Relaxed structures: Fm-3m TiN(100) on P4mm BaTiO3(100)

9 cells of TiN(100) on 5 of BaTiO3(100), with [01-1] along [02-1]; the film is strained by +0.6% and −1.0% in the plane and +0.3% along its normal. The learned potential PET-MAD placed the film on the substrate, for up to three pairs of terminations. DFT then relaxed up to 6 Å on each side of the interface, with the rest of the substrate held and the rest of the film rigid, and the same atoms of each slab alone.

The interface (25 Ba, 54 N, 75 O and 79 Ti atoms), relaxed in r2SCAN+rVV10:
233
Lattice="-7.9523 4.0379 0 -3.9762 -8.0758 0 0 0 44.8" pbc="T T F"
O -5.971 -6.108 7.029
O -9.947 -2.07 7.029
O -5.971 -2.07 7.029
O -1.995 -2.07 7.029
O -5.971 1.968 7.029
Ba -3.967 -8.055 7.074
Ba -7.943 -4.018 7.074
Ba -3.967 -4.018 7.074
Ba -7.943 0.02 7.074
Ba -3.966 0.02 7.074
O -3.985 -6.096 8.94
Ti -5.949 -6.001 8.922
O -9.943 -4.107 8.932
O -5.966 -4.107 8.932
O -7.961 -2.058 8.94
O -3.985 -2.058 8.94
Ti -9.925 -1.964 8.922
Ti -5.949 -1.964 8.922
Ti -1.972 -1.964 8.922
O -9.943 -0.069 8.932
O -5.966 -0.069 8.932
O -1.99 -0.069 8.932
O -7.961 1.98 8.94
O -3.985 1.98 8.94
Ti -5.949 2.074 8.922
Ba -3.973 -8.062 10.979
O -5.966 -6.103 10.969
Ba -7.949 -4.024 10.979
Ba -3.973 -4.024 10.979
O -9.943 -2.065 10.969
O -5.966 -2.065 10.969
O -1.99 -2.065 10.969
Ba -7.949 0.014 10.979
Ba -3.973 0.014 10.979
O -5.966 1.973 10.969
O -3.976 -6.101 12.94
Ti -5.964 -5.989 12.94
O -9.94 -4.123 12.94
O -5.964 -4.123 12.94
O -7.952 -2.064 12.94
O -3.976 -2.063 12.94
Ti -9.94 -1.951 12.94
Ti -5.964 -1.951 12.94
Ti -1.988 -1.951 12.94
O -9.94 -0.085 12.94
O -5.964 -0.085 12.94
O -1.988 -0.085 12.94
O -7.952 1.974 12.94
O -3.976 1.974 12.94
Ti -5.964 2.087 12.94
Ba -3.976 -8.063 14.928
O -5.964 -6.101 14.928
Ba -7.952 -4.025 14.928
Ba -3.976 -4.025 14.928
O -9.94 -2.064 14.928
O -5.964 -2.063 14.928
O -1.988 -2.063 14.928
Ba -7.952 0.013 14.928
Ba -3.976 0.013 14.928
O -5.964 1.974 14.928
O -3.976 -6.101 16.916
Ti -5.964 -5.989 16.916
O -9.94 -4.123 16.916
O -5.964 -4.123 16.916
O -7.952 -2.064 16.916
O -3.976 -2.063 16.916
Ti -9.94 -1.951 16.916
Ti -5.964 -1.951 16.916
Ti -1.988 -1.951 16.916
O -9.94 -0.085 16.916
O -5.964 -0.085 16.916
O -1.988 -0.085 16.916
O -7.952 1.974 16.916
O -3.976 1.974 16.916
Ti -5.964 2.087 16.916
Ba -3.976 -8.063 18.904
O -5.964 -6.101 18.904
Ba -7.952 -4.025 18.904
Ba -3.976 -4.025 18.904
O -9.94 -2.064 18.904
O -5.964 -2.063 18.904
O -1.988 -2.063 18.904
Ba -7.952 0.013 18.904
Ba -3.976 0.013 18.904
O -5.964 1.974 18.904
Ti -9.967 -2.028 20.817
Ti -1.93 -2.004 20.846
Ti -5.92 -1.935 20.825
O -4.016 -6.135 20.863
Ti -5.98 -5.944 20.853
O -9.96 -4.111 20.944
O -5.992 -4.079 20.851
O -8.011 -2.077 20.932
O -3.983 -2.038 20.914
O -9.944 -0.122 20.867
O -5.949 -0.061 20.89
O -7.927 1.945 20.896
O -3.952 1.983 20.918
Ti -5.948 2.063 20.91
O -1.96 -0.131 20.989
Ba -3.979 -4.072 22.609
Ba -7.863 -0.098 22.81
O -1.778 -2.345 22.917
O -6.056 -1.963 22.863
Ba -3.749 0.164 22.946
O -5.973 -5.82 23
Ba -8.076 -3.913 22.968
O -10.226 -2.118 23.029
Ba -0.104 -0.165 23.012
O -5.905 1.961 22.978
O -3.874 -2.158 24.284
Ti -5.512 -1.848 24.623
Ti -1.923 -2.642 24.78
Ti -5.945 -5.407 24.942
Ti -10.415 -2.131 24.914
Ti -5.846 1.946 24.998
O -7.774 -5.807 25.06
O -3.114 -4.346 25.094
O -10.155 -4.167 25.081
O -6.233 -3.495 25.072
O -5.385 -0.01 25.056
O -7.781 1.409 25.072
O -4.571 -6.661 25.152
O -8.699 -1.629 25.18
O -2.006 -0.992 25.291
Ti -7.612 -5.63 27.146
N -5.561 -4.943 27.11
Ti -3.499 -4.146 27.113
N -10.792 -2.162 27.13
N -4.283 -2.175 27.102
N -9.559 0.593 27.106
Ti -7.665 1.27 27.107
N -5.65 1.858 27.098
Ti -4.87 -6.922 27.154
Ti -10.191 -4.176 27.158
N -8.212 -3.561 27.237
Ti -6.253 -2.996 27.221
Ti -8.754 -1.542 27.16
Ti -2.293 -1.354 27.234
N -6.894 -0.86 27.203
Ti -4.986 -0.195 27.164
N -2.96 0.541 27.24
N -8.207 3.239 27.275
N -4.894 -6.879 29.241
Ti -5.573 -4.894 29.243
N -3.577 -4.197 29.218
N -8.877 -1.493 29.242
N -4.929 -0.158 29.238
N -7.565 1.192 29.245
Ti -5.596 1.871 29.231
N -7.567 -5.558 29.261
N -10.208 -4.192 29.259
Ti -8.221 -3.529 29.315
N -6.227 -2.872 29.252
Ti -10.834 -2.182 29.261
Ti -4.263 -2.178 29.268
N -2.272 -1.49 29.274
Ti -6.907 -0.859 29.289
Ti -9.548 0.548 29.273
Ti -2.921 0.514 29.316
Ti -8.222 3.229 29.322
Ti -3.58 -4.194 31.348
Ti -4.905 -6.875 31.366
Ti -7.564 -5.546 31.377
N -5.57 -4.874 31.379
Ti -10.204 -4.201 31.369
N -8.222 -3.526 31.403
Ti -6.231 -2.864 31.352
N -10.868 -2.176 31.386
N -4.249 -2.177 31.39
Ti -8.885 -1.493 31.36
Ti -2.261 -1.505 31.361
N -6.897 -0.833 31.396
Ti -4.919 -0.154 31.356
N -9.552 0.517 31.387
N -2.925 0.517 31.405
Ti -7.567 1.184 31.374
N -5.576 1.859 31.381
N -8.223 3.211 31.407
N -4.909 -6.889 33.467
N -7.559 -5.543 33.467
Ti -5.573 -4.868 33.497
N -10.21 -4.197 33.467
N -3.583 -4.197 33.467
Ti -8.224 -3.522 33.497
N -6.234 -2.851 33.467
Ti -10.875 -2.176 33.497
Ti -4.248 -2.176 33.497
N -8.885 -1.505 33.467
N -2.258 -1.505 33.467
Ti -6.899 -0.83 33.497
N -4.909 -0.159 33.467
Ti -9.549 0.516 33.497
Ti -2.922 0.516 33.497
N -7.559 1.187 33.467
Ti -5.573 1.862 33.497
Ti -8.224 3.208 33.497
Ti -4.911 -6.889 35.579
Ti -7.561 -5.543 35.579
N -5.572 -4.87 35.599
Ti -10.212 -4.197 35.579
Ti -3.585 -4.197 35.579
N -8.222 -3.524 35.599
Ti -6.236 -2.851 35.579
N -10.873 -2.179 35.599
N -4.246 -2.179 35.599
Ti -8.887 -1.505 35.579
Ti -2.26 -1.505 35.579
N -6.897 -0.833 35.599
Ti -4.911 -0.159 35.579
N -9.548 0.513 35.599
N -2.921 0.513 35.599
Ti -7.561 1.187 35.579
N -5.572 1.859 35.599
N -8.222 3.205 35.599
Ti -5.572 -4.87 37.582
Ti -8.223 -3.524 37.582
Ti -10.873 -2.178 37.582
Ti -4.247 -2.178 37.582
Ti -6.897 -0.832 37.582
Ti -9.548 0.514 37.582
Ti -2.921 0.514 37.582
Ti -5.572 1.86 37.582
Ti -8.223 3.206 37.582
N -4.909 -6.887 37.767
N -7.559 -5.541 37.767
N -10.21 -4.195 37.767
N -3.583 -4.195 37.767
N -6.234 -2.849 37.767
N -8.885 -1.503 37.767
N -2.258 -1.503 37.767
N -4.909 -0.157 37.767
N -7.559 1.189 37.767

The strained slab of Fm-3m TiN(100) alone (54 N and 54 Ti atoms), relaxed in r2SCAN+rVV10:
108
Lattice="-7.9523 4.0379 0 -3.9762 -8.0758 0 0 0 24" pbc="T T F"
N -5.566 -4.865 6.689
N -8.217 -3.519 6.689
N -10.868 -2.173 6.689
N -4.241 -2.173 6.689
N -6.892 -0.827 6.689
N -9.543 0.519 6.689
N -2.916 0.519 6.689
N -5.566 1.865 6.689
N -8.217 3.211 6.689
Ti -4.904 -6.884 6.861
Ti -7.555 -5.538 6.861
Ti -10.205 -4.192 6.861
Ti -3.578 -4.192 6.861
Ti -6.229 -2.846 6.861
Ti -8.88 -1.5 6.861
Ti -2.253 -1.5 6.861
Ti -4.904 -0.154 6.861
Ti -7.554 1.192 6.861
N -4.904 -6.884 8.829
N -7.554 -5.538 8.829
N -10.205 -4.192 8.829
N -3.578 -4.192 8.829
N -6.229 -2.846 8.829
N -8.88 -1.5 8.829
N -2.253 -1.5 8.829
N -4.904 -0.154 8.829
N -7.555 1.192 8.829
Ti -5.566 -4.865 8.891
Ti -8.217 -3.519 8.891
Ti -10.868 -2.173 8.891
Ti -4.241 -2.173 8.891
Ti -6.892 -0.827 8.891
Ti -9.543 0.519 8.891
Ti -2.916 0.519 8.891
Ti -5.566 1.865 8.891
Ti -8.217 3.211 8.891
Ti -4.903 -6.884 10.934
Ti -7.554 -5.538 10.934
Ti -10.205 -4.192 10.934
Ti -3.578 -4.192 10.934
Ti -6.229 -2.846 10.934
Ti -8.88 -1.5 10.934
Ti -2.253 -1.5 10.934
Ti -4.903 -0.154 10.934
Ti -7.554 1.192 10.934
N -5.566 -4.865 10.982
N -8.217 -3.519 10.982
N -10.868 -2.173 10.982
N -4.241 -2.173 10.982
N -6.892 -0.827 10.982
N -9.542 0.519 10.982
N -2.915 0.519 10.982
N -5.566 1.865 10.982
N -8.217 3.211 10.982
N -4.902 -6.885 13.045
N -7.553 -5.539 13.045
N -10.204 -4.193 13.045
N -3.577 -4.193 13.045
N -6.228 -2.847 13.045
N -8.878 -1.501 13.045
N -2.251 -1.501 13.045
N -4.902 -0.155 13.045
N -7.553 1.191 13.045
Ti -5.567 -4.864 13.075
Ti -8.217 -3.518 13.075
Ti -10.868 -2.172 13.075
Ti -4.241 -2.172 13.075
Ti -6.892 -0.826 13.075
Ti -9.543 0.52 13.075
Ti -2.916 0.52 13.075
Ti -5.567 1.866 13.075
Ti -8.217 3.212 13.075
Ti -4.904 -6.885 15.157
Ti -7.555 -5.539 15.157
N -5.565 -4.867 15.177
Ti -10.206 -4.193 15.157
Ti -3.579 -4.193 15.157
N -8.216 -3.521 15.177
Ti -6.229 -2.847 15.157
N -10.867 -2.175 15.177
N -4.24 -2.175 15.177
Ti -8.88 -1.501 15.157
Ti -2.253 -1.501 15.157
N -6.89 -0.829 15.177
Ti -4.904 -0.155 15.157
N -9.541 0.517 15.177
N -2.914 0.517 15.177
Ti -7.555 1.191 15.157
N -5.565 1.863 15.177
N -8.216 3.209 15.177
Ti -5.565 -4.866 17.16
Ti -8.216 -3.52 17.16
Ti -10.867 -2.174 17.16
Ti -4.24 -2.174 17.16
Ti -6.891 -0.828 17.16
Ti -9.541 0.518 17.16
Ti -2.915 0.518 17.16
Ti -5.565 1.863 17.16
Ti -8.216 3.21 17.16
N -4.902 -6.883 17.344
N -7.553 -5.538 17.344
N -10.204 -4.192 17.344
N -3.577 -4.192 17.344
N -6.228 -2.845 17.344
N -8.878 -1.5 17.344
N -2.251 -1.5 17.344
N -4.902 -0.154 17.344
N -7.553 1.192 17.344

The interface (25 Ba, 54 N, 75 O and 79 Ti atoms), relaxed in r2SCAN+rVV10:
233
Lattice="-7.9523 4.0379 0 -3.9762 -8.0758 0 0 0 44.8" pbc="T T F"
O -3.88 -6.147 6.646
O -7.856 -2.109 6.646
O -3.88 -2.109 6.646
O -7.856 1.929 6.646
O -3.88 1.929 6.646
O -9.894 -4.188 6.668
O -5.917 -4.189 6.668
O -9.893 -0.151 6.668
O -5.917 -0.151 6.668
O -1.941 -0.151 6.668
Ti -6.04 -5.98 6.778
Ti -10.016 -1.942 6.778
Ti -6.04 -1.942 6.778
Ti -2.064 -1.942 6.778
Ti -6.04 2.096 6.778
Ba -7.971 -4.029 8.579
Ba -3.995 -4.029 8.579
Ba -7.971 0.009 8.579
Ba -3.995 0.009 8.579
Ba -0.019 0.009 8.579
O -5.942 -6.109 8.658
O -9.918 -2.072 8.658
O -5.942 -2.072 8.658
O -1.966 -2.072 8.658
O -5.942 1.966 8.658
O -3.928 -6.114 10.646
O -9.921 -4.141 10.648
O -5.945 -4.141 10.648
O -7.904 -2.076 10.646
O -3.928 -2.076 10.646
O -9.921 -0.103 10.648
O -5.945 -0.103 10.648
O -1.969 -0.103 10.648
O -7.904 1.962 10.646
O -3.928 1.962 10.646
Ti -6.033 -5.975 10.664
Ti -10.009 -1.937 10.664
Ti -6.033 -1.937 10.664
Ti -2.057 -1.937 10.664
Ti -6.033 2.101 10.664
Ba -3.976 -8.063 12.632
O -5.964 -6.101 12.632
Ba -7.952 -4.025 12.632
Ba -3.976 -4.025 12.632
O -9.94 -2.064 12.632
O -5.964 -2.063 12.632
O -1.988 -2.063 12.632
Ba -7.952 0.013 12.632
Ba -3.976 0.013 12.632
O -5.964 1.974 12.632
O -3.976 -6.101 14.62
Ti -5.964 -5.989 14.62
O -9.94 -4.123 14.62
O -5.964 -4.123 14.62
O -7.952 -2.064 14.62
O -3.976 -2.063 14.62
Ti -9.94 -1.951 14.62
Ti -5.964 -1.951 14.62
Ti -1.988 -1.951 14.62
O -9.94 -0.085 14.62
O -5.964 -0.085 14.62
O -1.988 -0.085 14.62
O -7.952 1.974 14.62
O -3.976 1.974 14.62
Ti -5.964 2.087 14.62
Ba -3.976 -8.063 16.608
O -5.964 -6.101 16.608
Ba -7.952 -4.025 16.608
Ba -3.976 -4.025 16.608
O -9.94 -2.064 16.608
O -5.964 -2.063 16.608
O -1.988 -2.063 16.608
Ba -7.952 0.013 16.608
Ba -3.976 0.013 16.608
O -5.964 1.974 16.608
O -3.976 -6.101 18.596
Ti -5.964 -5.989 18.596
O -9.94 -4.123 18.596
O -5.964 -4.123 18.596
O -7.952 -2.064 18.596
O -3.976 -2.063 18.596
Ti -9.94 -1.951 18.596
Ti -5.964 -1.951 18.596
Ti -1.988 -1.951 18.596
O -9.94 -0.085 18.596
O -5.964 -0.085 18.596
O -1.988 -0.085 18.596
O -7.952 1.974 18.596
O -3.976 1.974 18.596
Ti -5.964 2.087 18.596
Ba -4.008 -8.036 20.57
O -6.003 -6.107 20.559
Ba -7.918 -4.003 20.57
Ba -3.98 -4.03 20.571
O -9.938 -2.1 20.557
O -1.955 -2.065 20.561
O -5.966 -2.039 20.56
Ba -7.988 -0.031 20.568
Ba -3.945 -0.034 20.57
O -5.963 1.975 20.599
Ti -5.966 2.016 22.407
O -3.998 -6.104 22.564
Ti -5.945 -6.019 22.648
O -5.981 -4.091 22.578
O -7.95 -2.06 22.597
Ti -9.941 -1.966 22.636
Ti -5.976 -1.995 22.649
O -3.964 -2.046 22.566
Ti -2.01 -1.973 22.641
O -9.94 -0.085 22.573
O -1.981 -0.068 22.606
O -9.94 -4.189 22.68
O -5.966 -0.01 22.673
O -7.886 1.958 22.68
O -4.045 1.955 22.69
O -5.964 -6.06 24.483
Ba -7.934 -4.059 24.534
Ba -11.914 -4.029 24.538
Ba -3.978 -4.049 24.529
O -9.988 -2.083 24.47
O -5.923 -2.071 24.479
O -1.988 -2.109 24.473
Ba -7.991 0.007 24.549
Ba -3.987 -0.04 24.55
O -5.997 1.896 25.345
Ti -6.008 1.872 27.14
N -7.999 -5.547 27.549
N -10.661 -4.202 27.537
N -4.025 -4.21 27.5
N -5.343 -0.169 27.54
N -8.004 1.166 27.539
N -5.344 -6.926 27.568
N -6.699 -2.878 27.562
N -9.307 -1.505 27.579
N -2.714 -1.502 27.577
Ti -6.003 -4.915 27.746
Ti -3.342 -6.214 27.756
Ti -8.678 -3.518 27.787
Ti -2.047 -3.516 27.764
Ti -4.712 -2.197 27.751
Ti -7.326 -0.858 27.779
Ti -0.732 -0.862 27.777
Ti -3.354 0.507 27.79
N -3.354 -6.246 29.717
N -6.037 -4.896 29.712
N -8.664 -3.529 29.727
N -2.019 -3.528 29.718
N -4.698 -2.174 29.715
N -7.343 -0.856 29.724
N -0.727 -0.85 29.723
N -3.353 0.502 29.729
N -6.014 1.848 29.711
Ti -5.326 -6.879 29.774
Ti -8.075 -5.574 29.763
Ti -10.639 -4.28 29.762
Ti -4.032 -4.211 29.76
Ti -6.65 -2.885 29.771
Ti -9.352 -1.503 29.777
Ti -2.728 -1.542 29.777
Ti -5.374 -0.104 29.761
Ti -7.927 1.191 29.762
Ti -3.364 -6.229 31.812
Ti -6.004 -4.887 31.81
Ti -8.674 -3.545 31.811
Ti -2.049 -3.537 31.812
Ti -4.694 -2.197 31.811
Ti -7.331 -0.84 31.81
Ti -0.704 -0.848 31.811
Ti -3.373 0.498 31.813
N -5.356 -6.907 31.865
N -8.001 -5.557 31.856
N -10.653 -4.213 31.857
N -4.027 -4.212 31.863
N -6.684 -2.869 31.864
N -9.324 -1.518 31.866
N -2.7 -1.518 31.866
N -5.353 -0.172 31.857
N -8.007 1.171 31.855
Ti -6.018 1.845 31.872
N -3.364 -6.232 33.929
N -6.015 -4.886 33.929
N -8.665 -3.54 33.929
N -2.038 -3.54 33.929
N -4.689 -2.194 33.929
N -7.34 -0.848 33.929
N -0.713 -0.848 33.929
N -3.364 0.498 33.929
N -6.015 1.844 33.929
Ti -5.354 -6.903 33.959
Ti -8.005 -5.557 33.959
Ti -10.655 -4.211 33.959
Ti -4.028 -4.211 33.959
Ti -6.679 -2.865 33.959
Ti -9.33 -1.519 33.959
Ti -2.703 -1.519 33.959
Ti -5.354 -0.173 33.959
Ti -8.005 1.172 33.959
Ti -3.366 -6.232 36.04
Ti -6.017 -4.886 36.04
Ti -8.667 -3.54 36.04
Ti -2.04 -3.54 36.04
Ti -4.691 -2.194 36.04
Ti -7.342 -0.848 36.04
Ti -0.715 -0.848 36.04
Ti -3.366 0.498 36.04
Ti -6.017 1.844 36.04
N -5.352 -6.906 36.06
N -8.003 -5.56 36.06
N -10.654 -4.214 36.06
N -4.027 -4.214 36.06
N -6.678 -2.868 36.06
N -9.328 -1.522 36.06
N -2.701 -1.522 36.06
N -5.352 -0.176 36.06
N -8.003 1.17 36.06
Ti -5.352 -6.906 38.044
Ti -8.003 -5.56 38.044
Ti -10.654 -4.214 38.044
Ti -4.027 -4.213 38.044
Ti -6.678 -2.868 38.044
Ti -9.329 -1.522 38.044
Ti -2.702 -1.522 38.044
Ti -5.352 -0.176 38.044
Ti -8.003 1.17 38.044
N -3.364 -6.231 38.228
N -6.015 -4.885 38.228
N -8.665 -3.539 38.228
N -2.038 -3.539 38.228
N -4.689 -2.193 38.228
N -7.34 -0.847 38.228
N -0.713 -0.847 38.228
N -3.364 0.499 38.228
N -6.015 1.845 38.228
